Relaxed structures from a DFT study of an adatom of O on free-standing monolayer MoSi2N4

They can include metastable forms and reference structures, such as a clean host or a free molecule. Learned potentials proposed many of the starting structures, and made any amorphous part.

A slab (Mo36N144OSi72, charge +1, net moment 1 μB), relaxed in HSE06:
253
Lattice="17.2989 0 0 -8.6494 14.9813 0 0 0 23" pbc="T T F"
N 15.857 0.839 6.944
N 5.76 13.312 6.944
N 8.656 13.312 6.944
N 1.44 0.83 6.969
N 4.323 0.831 6.97
N 7.208 0.832 6.967
N 10.092 0.831 6.97
N 12.976 0.83 6.969
N 0 3.33 6.966
N 2.883 3.326 6.969
N 5.766 3.328 6.966
N 8.649 3.328 6.966
N 11.533 3.326 6.969
N 14.415 3.33 6.966
N -1.442 5.826 6.962
N 1.442 5.824 6.966
N 4.325 5.824 6.966
N 7.208 5.824 6.966
N 10.09 5.824 6.966
N 12.974 5.824 6.966
N -2.883 8.322 6.962
N 0 8.322 6.962
N 2.884 8.321 6.966
N 5.767 8.322 6.968
N 8.649 8.322 6.968
N 11.532 8.321 6.966
N -4.324 10.818 6.963
N -1.442 10.819 6.962
N 1.44 10.818 6.963
N 4.323 10.817 6.966
N 7.208 10.82 6.968
N 10.092 10.817 6.966
N -5.765 13.315 6.967
N -2.883 13.317 6.967
N 0 13.317 6.967
N 2.882 13.315 6.967
Si 7.208 14.148 7.407
Si -0.002 1.665 7.452
Si 2.882 1.663 7.459
Si 5.766 1.664 7.458
Si 8.649 1.664 7.458
Si 11.534 1.663 7.459
Si 14.418 1.665 7.452
Si -1.442 4.163 7.452
Si 1.442 4.161 7.456
Si 4.325 4.16 7.457
Si 7.208 4.16 7.457
Si 10.09 4.16 7.457
Si 12.973 4.161 7.456
Si -2.883 6.658 7.453
Si 0 6.658 7.453
Si 2.884 6.657 7.455
Si 5.767 6.656 7.456
Si 8.649 6.656 7.456
Si 11.532 6.657 7.455
Si -4.324 9.154 7.453
Si -1.442 9.154 7.452
Si 1.441 9.154 7.453
Si 4.324 9.153 7.455
Si 7.208 9.155 7.457
Si 10.091 9.153 7.455
Si -5.764 11.65 7.453
Si 2.881 11.65 7.453
Si -2.882 11.651 7.454
Si -0.001 11.651 7.454
Si 5.764 11.652 7.451
Si 8.651 11.652 7.451
Si -7.208 14.145 7.453
Si -4.324 14.148 7.457
Si -1.442 14.149 7.457
Si 1.441 14.148 7.457
Si 4.325 14.146 7.453
N 7.208 14.148 9.137
N -0.004 1.671 9.194
N 2.877 1.66 9.199
N 5.765 1.663 9.195
N 8.65 1.663 9.195
N 11.538 1.66 9.199
N 14.42 1.671 9.194
N -1.442 4.168 9.191
N 1.441 4.162 9.196
N 4.324 4.159 9.195
N 7.208 4.16 9.195
N 10.091 4.159 9.195
N 12.974 4.162 9.196
N -2.883 6.66 9.19
N 0 6.66 9.19
N 2.883 6.657 9.192
N 5.767 6.657 9.194
N 8.649 6.657 9.194
N 11.532 6.657 9.192
N -4.322 9.153 9.191
N -1.442 9.154 9.19
N 1.439 9.153 9.191
N 4.323 9.154 9.195
N 7.208 9.16 9.197
N 10.092 9.154 9.195
N -5.76 11.647 9.192
N -2.881 11.65 9.191
N -0.002 11.65 9.191
N 2.877 11.647 9.192
N 5.758 11.651 9.194
N 8.658 11.651 9.194
N -7.204 14.14 9.195
N -4.325 14.147 9.197
N -1.442 14.148 9.194
N 1.442 14.147 9.197
N 4.321 14.14 9.195
Mo -1.442 2.509 10.419
Mo 1.435 2.5 10.423
Mo 4.32 2.493 10.424
Mo 7.208 2.495 10.424
Mo 10.095 2.493 10.424
Mo 12.981 2.5 10.423
Mo -2.883 4.999 10.42
Mo 0 4.999 10.42
Mo 2.884 4.994 10.422
Mo 5.766 4.992 10.423
Mo 8.649 4.992 10.423
Mo 11.531 4.994 10.422
Mo -4.323 7.491 10.421
Mo -1.442 7.492 10.42
Mo 1.44 7.491 10.421
Mo 4.324 7.488 10.421
Mo 7.208 7.494 10.423
Mo 10.092 7.488 10.421
Mo -5.762 9.983 10.42
Mo -2.881 9.985 10.421
Mo -0.002 9.985 10.421
Mo 2.878 9.983 10.42
Mo 5.759 9.99 10.422
Mo 8.657 9.99 10.422
Mo -7.197 12.477 10.42
Mo -4.32 12.48 10.421
Mo -1.442 12.481 10.422
Mo 1.437 12.48 10.421
Mo 4.314 12.477 10.42
Mo 7.208 12.506 10.409
Mo -5.767 14.971 10.425
Mo -2.882 14.98 10.423
Mo -0.001 14.98 10.423
Mo 2.884 14.971 10.425
Mo 5.786 14.969 10.41
Mo 8.63 14.969 10.411
N 7.208 14.147 11.502
N -0.015 1.664 11.644
N 14.43 1.664 11.644
N -1.442 4.169 11.646
N 1.441 4.164 11.646
N 12.975 4.164 11.646
N 4.322 9.153 11.645
N 7.208 9.162 11.649
N 10.093 9.153 11.645
N -5.76 11.646 11.646
N 2.876 11.646 11.646
N 5.76 11.662 11.643
N 8.655 11.662 11.643
N -7.218 14.134 11.648
N -4.324 14.145 11.647
N 1.44 14.145 11.647
N 4.335 14.134 11.648
N 2.875 1.659 11.651
N 5.765 1.662 11.653
N 8.651 1.662 11.653
N 11.54 1.659 11.651
N 4.323 4.16 11.652
N 7.208 4.16 11.653
N 10.092 4.16 11.652
N -2.883 6.66 11.65
N 0 6.66 11.65
N 2.883 6.658 11.65
N 5.766 6.658 11.651
N 8.649 6.658 11.651
N 11.532 6.658 11.65
N -4.323 9.153 11.65
N -1.442 9.154 11.65
N 1.439 9.153 11.65
N -2.881 11.649 11.651
N -0.002 11.649 11.651
N -1.442 14.147 11.651
Si -0.007 1.649 13.384
Si 14.422 1.649 13.384
Si 2.878 1.66 13.391
Si 5.765 1.663 13.391
Si 8.651 1.663 13.391
Si 11.538 1.66 13.391
Si -1.442 4.159 13.386
Si 1.44 4.159 13.386
Si 4.324 4.159 13.39
Si 7.208 4.16 13.391
Si 10.092 4.159 13.39
Si 12.976 4.159 13.386
Si -2.883 6.657 13.389
Si 0 6.657 13.389
Si 2.884 6.658 13.389
Si 5.767 6.658 13.39
Si 8.649 6.658 13.39
Si 11.532 6.658 13.389
Si -4.326 9.155 13.389
Si -1.442 9.155 13.389
Si 1.443 9.155 13.389
Si 4.327 9.159 13.385
Si 7.208 9.159 13.389
Si 10.088 9.159 13.385
Si -5.771 11.653 13.387
Si -2.885 11.651 13.389
Si 0.001 11.651 13.389
Si 2.888 11.653 13.387
Si 5.781 11.672 13.384
Si 8.635 11.672 13.384
Si -7.238 14.145 13.393
Si -4.332 14.147 13.388
Si -1.442 14.148 13.39
Si 1.448 14.147 13.388
Si 4.355 14.145 13.393
N 1.433 0.827 13.876
N 4.321 0.83 13.876
N 7.208 0.831 13.879
N 10.095 0.83 13.876
N 12.982 0.827 13.876
N 15.857 0.846 13.92
N 0 3.323 13.863
N 2.881 3.326 13.875
N 5.765 3.327 13.88
N 8.65 3.327 13.88
N 11.535 3.326 13.875
N 14.416 3.322 13.863
N -1.442 5.823 13.876
N 1.442 5.824 13.875
N 4.325 5.825 13.878
N 7.208 5.825 13.879
N 10.091 5.825 13.878
N 12.974 5.824 13.875
N -2.884 8.322 13.878
N 0.001 8.322 13.878
N 2.886 8.324 13.875
N 5.767 8.324 13.875
N 8.648 8.324 13.875
N 11.529 8.324 13.875
N -4.328 10.821 13.877
N -1.442 10.82 13.878
N 1.445 10.821 13.877
N 4.334 10.825 13.862
N 7.208 10.824 13.875
N 10.082 10.825 13.862
N -5.777 13.319 13.865
N -2.887 13.317 13.876
N 0.003 13.317 13.876
N 2.894 13.319 13.865
N 5.77 13.308 13.939
N 8.646 13.307 13.939
Si 7.208 14.164 14.439
O 7.21 14.431 16.056

A slab (Mo36N144OSi72, charge +1, net moment 1 μB), relaxed in rev-vdW-DF2:
253
Lattice="17.4158 0 0 -8.7079 15.0825 0 0 0 23" pbc="T T F"
N 1.45 0.838 6.891
N 4.353 0.839 6.893
N 7.257 0.839 6.891
N 10.16 0.839 6.893
N 13.063 0.838 6.891
N 15.965 0.846 6.867
N 0 3.355 6.888
N 2.902 3.351 6.892
N 5.805 3.352 6.89
N 8.708 3.352 6.89
N 11.611 3.351 6.892
N 14.513 3.355 6.888
N -1.451 5.868 6.886
N 1.452 5.866 6.889
N 4.355 5.866 6.89
N 7.257 5.866 6.89
N 10.159 5.866 6.89
N 13.061 5.866 6.889
N -2.903 8.38 6.887
N 0 8.38 6.887
N 2.903 8.38 6.89
N 5.806 8.381 6.892
N 8.707 8.381 6.892
N 11.61 8.38 6.89
N -4.353 10.893 6.888
N -1.451 10.894 6.887
N 1.45 10.893 6.888
N 4.353 10.893 6.89
N 7.257 10.895 6.891
N 10.16 10.893 6.89
N -5.804 13.407 6.89
N -2.903 13.408 6.891
N 0 13.408 6.891
N 2.901 13.407 6.89
N 5.799 13.404 6.869
N 8.714 13.404 6.869
Si 7.257 14.246 7.339
Si -0.002 1.678 7.379
Si 2.901 1.676 7.385
Si 5.805 1.677 7.384
Si 8.708 1.677 7.384
Si 11.612 1.676 7.385
Si 14.515 1.678 7.379
Si -1.451 4.193 7.38
Si 1.452 4.191 7.382
Si 4.354 4.19 7.384
Si 7.257 4.19 7.383
Si 10.159 4.19 7.384
Si 13.062 4.191 7.382
Si -2.903 6.705 7.381
Si 0 6.705 7.381
Si 2.903 6.704 7.383
Si 5.806 6.704 7.384
Si 8.707 6.704 7.384
Si 11.61 6.704 7.383
Si -4.354 9.218 7.381
Si -1.451 9.218 7.38
Si 1.451 9.218 7.381
Si 4.354 9.218 7.384
Si 7.257 9.22 7.385
Si 10.159 9.218 7.383
Si -5.804 11.731 7.382
Si -2.902 11.731 7.382
Si -0.001 11.731 7.382
Si 2.901 11.731 7.382
Si 5.804 11.733 7.38
Si 8.71 11.733 7.38
Si -7.257 14.243 7.381
Si -4.354 14.245 7.384
Si -1.451 14.246 7.384
Si 1.451 14.245 7.384
Si 4.354 14.243 7.381
N -0.003 1.684 9.129
N 2.897 1.674 9.134
N 5.804 1.677 9.132
N 8.709 1.677 9.132
N 11.616 1.674 9.134
N 14.517 1.684 9.129
N -1.451 4.197 9.127
N 1.451 4.191 9.131
N 4.354 4.189 9.131
N 7.257 4.19 9.131
N 10.159 4.189 9.131
N 13.062 4.191 9.131
N -2.902 6.707 9.128
N 0 6.707 9.128
N 2.903 6.704 9.13
N 5.806 6.705 9.131
N 8.707 6.705 9.131
N 11.61 6.704 9.13
N -4.352 9.217 9.129
N -1.451 9.218 9.128
N 1.45 9.217 9.129
N 4.353 9.218 9.132
N 7.257 9.223 9.134
N 10.16 9.218 9.132
N -5.8 11.729 9.129
N -2.901 11.73 9.129
N -0.002 11.73 9.129
N 2.898 11.729 9.129
N 5.798 11.732 9.13
N 8.715 11.732 9.13
N -7.252 14.238 9.131
N -4.355 14.244 9.133
N -1.451 14.246 9.131
N 1.452 14.244 9.133
N 4.349 14.238 9.131
N 7.257 14.246 9.077
Mo 5.805 0 10.373
Mo 8.708 0 10.373
Mo -1.451 2.525 10.37
Mo 1.445 2.518 10.373
Mo 4.351 2.512 10.374
Mo 7.257 2.515 10.374
Mo 10.163 2.512 10.374
Mo 13.068 2.518 10.373
Mo -2.903 5.032 10.37
Mo 0 5.032 10.37
Mo 2.903 5.03 10.372
Mo 5.805 5.028 10.373
Mo 8.708 5.028 10.373
Mo 11.61 5.03 10.372
Mo -4.353 7.542 10.372
Mo -1.451 7.544 10.371
Mo 1.45 7.542 10.372
Mo 4.354 7.541 10.372
Mo 7.257 7.547 10.374
Mo 10.159 7.541 10.372
Mo -5.802 10.055 10.371
Mo -2.902 10.055 10.372
Mo 0 10.055 10.372
Mo 2.9 10.055 10.371
Mo 5.8 10.06 10.374
Mo 8.713 10.06 10.374
Mo -7.249 12.565 10.373
Mo -4.35 12.567 10.372
Mo -1.451 12.57 10.373
Mo 1.448 12.567 10.372
Mo 4.347 12.565 10.373
Mo 7.257 12.59 10.364
Mo -5.808 15.077 10.375
Mo 2.905 15.077 10.375
Mo 5.823 15.075 10.362
Mo 8.69 15.075 10.362
N 7.257 14.249 11.472
N -0.012 1.676 11.608
N 2.896 1.673 11.615
N 5.804 1.676 11.616
N 8.709 1.676 11.616
N 11.617 1.673 11.615
N 14.526 1.676 11.608
N -1.451 4.198 11.61
N 1.451 4.193 11.61
N 4.353 4.19 11.615
N 7.257 4.19 11.616
N 10.16 4.19 11.615
N 13.062 4.193 11.61
N -2.902 6.706 11.614
N 0 6.706 11.614
N 2.903 6.704 11.614
N 5.805 6.705 11.615
N 8.708 6.705 11.615
N 11.61 6.704 11.614
N -4.352 9.217 11.614
N -1.451 9.218 11.614
N 1.45 9.217 11.614
N 4.352 9.217 11.61
N 7.257 9.225 11.614
N 10.161 9.217 11.61
N -5.799 11.728 11.612
N -2.901 11.73 11.615
N -0.002 11.73 11.615
N 2.897 11.728 11.612
N 5.8 11.742 11.611
N 8.714 11.742 11.611
N -7.264 14.232 11.614
N -4.353 14.244 11.612
N -1.451 14.246 11.615
N 1.45 14.244 11.612
N 4.362 14.232 11.614
Si -0.018 1.648 13.366
Si 14.531 1.648 13.366
Si 2.893 1.67 13.367
Si 5.803 1.675 13.366
Si 8.711 1.675 13.366
Si 11.62 1.67 13.367
Si -1.451 4.182 13.364
Si 1.447 4.184 13.362
Si 4.351 4.188 13.365
Si 7.257 4.19 13.365
Si 10.162 4.188 13.365
Si 13.066 4.184 13.362
Si -2.902 6.702 13.364
Si 0 6.702 13.364
Si 2.903 6.704 13.364
Si 5.806 6.706 13.365
Si 8.708 6.706 13.365
Si 11.61 6.704 13.364
Si -4.356 9.219 13.364
Si -1.451 9.218 13.365
Si 1.453 9.219 13.364
Si 4.358 9.226 13.362
Si 7.257 9.228 13.366
Si 10.155 9.226 13.362
Si -5.814 11.736 13.365
Si -2.905 11.732 13.365
Si 0.002 11.732 13.365
Si 2.911 11.736 13.366
Si 5.823 11.768 13.37
Si 8.69 11.768 13.37
Si -7.3 14.239 13.376
Si -4.364 14.244 13.363
Si -1.451 14.245 13.365
Si 1.462 14.244 13.363
Si 4.398 14.239 13.376
N 0 3.342 13.838
N 14.514 3.342 13.838
N 4.364 10.899 13.839
N 10.149 10.899 13.839
N -5.816 13.411 13.841
N 2.914 13.411 13.841
N 1.444 0.834 13.851
N 4.35 0.838 13.852
N 7.257 0.839 13.854
N 10.163 0.838 13.852
N 13.069 0.834 13.851
N 15.964 0.835 13.883
N 2.9 3.349 13.851
N 11.613 3.349 13.851
N 5.804 3.352 13.855
N 8.709 3.352 13.855
N -1.451 5.862 13.852
N 1.451 5.863 13.851
N 4.354 5.866 13.853
N 7.257 5.867 13.855
N 10.159 5.866 13.853
N 13.062 5.863 13.851
N -2.903 8.379 13.853
N 0.001 8.379 13.853
N 2.906 8.382 13.851
N 5.807 8.383 13.851
N 8.707 8.383 13.851
N 11.607 8.382 13.851
N -4.357 10.895 13.853
N -1.451 10.894 13.854
N 1.455 10.895 13.853
N 7.257 10.9 13.852
N -2.906 13.409 13.851
N 0.003 13.409 13.851
N 5.813 13.405 13.91
N 8.7 13.405 13.91
Si 7.257 14.259 14.561
O 7.257 14.406 16.133

A slab (Mo36N144OSi72), relaxed in rev-vdW-DF2:
253
Lattice="17.4158 0 0 -8.7079 15.0825 0 0 0 23" pbc="T T F"
N 15.965 0.845 6.829
N 5.805 3.352 6.849
N 8.708 3.352 6.849
N -1.451 5.867 6.847
N 4.354 5.865 6.85
N 7.257 5.866 6.849
N 10.159 5.865 6.85
N -2.903 8.379 6.847
N 0 8.379 6.847
N -4.353 10.893 6.848
N -1.451 10.893 6.847
N 1.451 10.893 6.848
N 5.799 13.403 6.83
N 8.714 13.403 6.83
N 1.45 0.837 6.852
N 4.353 0.838 6.853
N 7.257 0.839 6.85
N 10.161 0.838 6.853
N 13.063 0.837 6.853
N 0 3.353 6.85
N 2.902 3.351 6.853
N 11.611 3.351 6.853
N 14.513 3.353 6.851
N 1.452 5.865 6.85
N 13.062 5.865 6.85
N 2.903 8.379 6.85
N 5.806 8.38 6.853
N 8.707 8.38 6.853
N 11.61 8.379 6.85
N 4.353 10.892 6.851
N 7.257 10.895 6.853
N 10.16 10.892 6.851
N -5.804 13.406 6.851
N -2.903 13.407 6.85
N 0 13.407 6.85
N 2.901 13.406 6.851
Si -0.002 1.677 7.35
Si 14.516 1.676 7.35
Si -2.902 6.704 7.349
Si 0 6.704 7.349
Si -4.353 9.217 7.349
Si -1.451 9.217 7.349
Si 1.451 9.217 7.35
Si -2.902 11.731 7.349
Si 0 11.731 7.35
Si 7.257 14.245 7.31
Si 2.901 1.675 7.355
Si 5.805 1.676 7.351
Si 8.708 1.676 7.351
Si 11.612 1.675 7.355
Si -1.451 4.191 7.35
Si 1.451 4.19 7.352
Si 4.354 4.189 7.351
Si 7.257 4.19 7.351
Si 10.159 4.189 7.351
Si 13.062 4.19 7.352
Si 2.903 6.703 7.351
Si 5.806 6.704 7.351
Si 8.707 6.704 7.351
Si 11.61 6.703 7.351
Si 4.354 9.217 7.352
Si 7.257 9.219 7.355
Si 10.159 9.217 7.352
Si -5.804 11.73 7.35
Si 2.901 11.73 7.351
Si 5.804 11.733 7.351
Si 8.71 11.733 7.35
Si -7.257 14.243 7.35
Si -4.354 14.245 7.352
Si -1.451 14.245 7.351
Si 1.451 14.245 7.353
Si 4.355 14.243 7.35
N 7.257 14.245 9.043
N -0.004 1.683 9.096
N 2.898 1.673 9.099
N 5.804 1.676 9.095
N 8.709 1.676 9.095
N 11.615 1.673 9.099
N 14.517 1.682 9.096
N -1.451 4.196 9.094
N 1.45 4.191 9.097
N 4.354 4.189 9.095
N 7.257 4.19 9.094
N 10.16 4.189 9.095
N 13.063 4.191 9.097
N -2.902 6.706 9.092
N 0 6.706 9.092
N 2.902 6.704 9.094
N 5.806 6.704 9.095
N 8.707 6.704 9.095
N 11.611 6.704 9.094
N -4.351 9.216 9.092
N -1.451 9.217 9.092
N 1.449 9.216 9.093
N 4.352 9.218 9.097
N 7.257 9.223 9.099
N 10.161 9.218 9.097
N -5.8 11.728 9.094
N -2.9 11.729 9.093
N -0.002 11.729 9.093
N 2.897 11.728 9.094
N 5.798 11.732 9.097
N 8.715 11.731 9.096
N -7.253 14.238 9.096
N -4.353 14.243 9.097
N -1.451 14.244 9.094
N 1.451 14.243 9.097
N 4.35 14.238 9.096
Mo 5.807 0 10.337
Mo 8.707 0 10.338
Mo -1.451 2.523 10.339
Mo 1.444 2.517 10.34
Mo 4.35 2.511 10.339
Mo 7.257 2.514 10.338
Mo 10.163 2.512 10.339
Mo 13.069 2.517 10.34
Mo -2.902 5.032 10.337
Mo 0 5.032 10.337
Mo 2.903 5.029 10.337
Mo 5.805 5.028 10.338
Mo 8.708 5.028 10.338
Mo 11.61 5.029 10.337
Mo -4.352 7.542 10.338
Mo -1.451 7.543 10.338
Mo 1.45 7.542 10.338
Mo 4.353 7.541 10.337
Mo 7.257 7.546 10.339
Mo 10.16 7.541 10.337
Mo -5.801 10.053 10.337
Mo -2.901 10.054 10.338
Mo -0.002 10.054 10.338
Mo 2.899 10.053 10.338
Mo 5.799 10.06 10.34
Mo 8.714 10.06 10.34
Mo -7.249 12.564 10.339
Mo -4.35 12.566 10.337
Mo -1.451 12.567 10.338
Mo 1.448 12.566 10.338
Mo 4.346 12.564 10.34
Mo 7.257 12.589 10.331
Mo -5.807 15.075 10.34
Mo 2.904 15.075 10.34
Mo 5.823 15.073 10.33
Mo 8.69 15.073 10.33
N 7.257 14.246 11.44
N -0.011 1.676 11.578
N 2.897 1.673 11.58
N 5.804 1.675 11.581
N 8.709 1.675 11.581
N 11.616 1.673 11.58
N 14.524 1.676 11.578
N -1.451 4.198 11.578
N 1.451 4.193 11.577
N 4.353 4.189 11.581
N 7.257 4.19 11.582
N 10.16 4.189 11.581
N 13.062 4.193 11.577
N -2.902 6.706 11.582
N 0 6.706 11.582
N 2.902 6.703 11.581
N 5.805 6.704 11.582
N 8.708 6.704 11.581
N 11.611 6.704 11.581
N -4.352 9.216 11.582
N -1.451 9.217 11.582
N 1.449 9.216 11.582
N 4.351 9.216 11.577
N 7.257 9.224 11.581
N 10.162 9.216 11.577
N -5.798 11.727 11.579
N -2.901 11.729 11.582
N -0.002 11.729 11.582
N 2.896 11.727 11.579
N 5.799 11.741 11.579
N 8.714 11.741 11.579
N -7.262 14.235 11.579
N -4.351 14.243 11.577
N -1.451 14.245 11.581
N 1.449 14.243 11.577
N 4.359 14.235 11.579
Si -0.032 1.635 13.342
Si 14.545 1.635 13.343
Si 2.889 1.668 13.331
Si 5.802 1.674 13.329
Si 8.711 1.674 13.329
Si 11.624 1.668 13.331
Si -1.451 4.178 13.331
Si 1.444 4.18 13.327
Si 4.351 4.188 13.329
Si 7.257 4.19 13.329
Si 10.162 4.187 13.329
Si 13.069 4.18 13.327
Si -2.902 6.7 13.329
Si -0.001 6.7 13.329
Si 2.902 6.704 13.328
Si 5.806 6.707 13.329
Si 8.708 6.707 13.329
Si 11.611 6.704 13.328
Si -4.357 9.219 13.329
Si -1.451 9.217 13.329
Si 1.454 9.219 13.329
Si 4.359 9.228 13.327
Si 7.257 9.233 13.331
Si 10.154 9.228 13.327
Si -5.816 11.737 13.331
Si -2.906 11.732 13.329
Si 0.003 11.732 13.329
Si 2.913 11.737 13.332
Si 5.825 11.779 13.343
Si 8.688 11.779 13.343
Si -7.308 14.238 13.343
Si -4.366 14.244 13.327
Si -1.451 14.245 13.328
Si 1.463 14.243 13.327
Si 4.406 14.237 13.343
N 1.445 0.834 13.819
N 4.35 0.838 13.82
N 7.256 0.839 13.823
N 10.163 0.838 13.82
N 13.068 0.834 13.819
N 0 3.341 13.807
N 2.901 3.349 13.82
N 11.613 3.349 13.82
N 14.513 3.341 13.807
N 5.805 3.351 13.824
N 8.708 3.351 13.824
N -1.451 5.862 13.823
N 1.452 5.862 13.821
N 4.354 5.865 13.823
N 7.257 5.866 13.824
N 10.159 5.865 13.823
N 13.061 5.862 13.82
N -2.904 8.379 13.824
N 0.001 8.379 13.824
N 2.906 8.381 13.821
N 5.807 8.383 13.82
N 8.706 8.383 13.82
N 11.607 8.381 13.82
N -4.357 10.895 13.823
N -1.451 10.894 13.824
N 1.455 10.895 13.823
N 4.363 10.898 13.808
N 7.257 10.901 13.82
N 10.15 10.899 13.808
N -5.815 13.412 13.807
N -2.906 13.409 13.821
N 0.003 13.409 13.821
N 2.912 13.412 13.808
N 15.964 0.831 13.873
N 5.811 13.41 13.875
N 8.702 13.41 13.874
Si 7.257 14.245 14.629
O 7.258 14.248 16.171
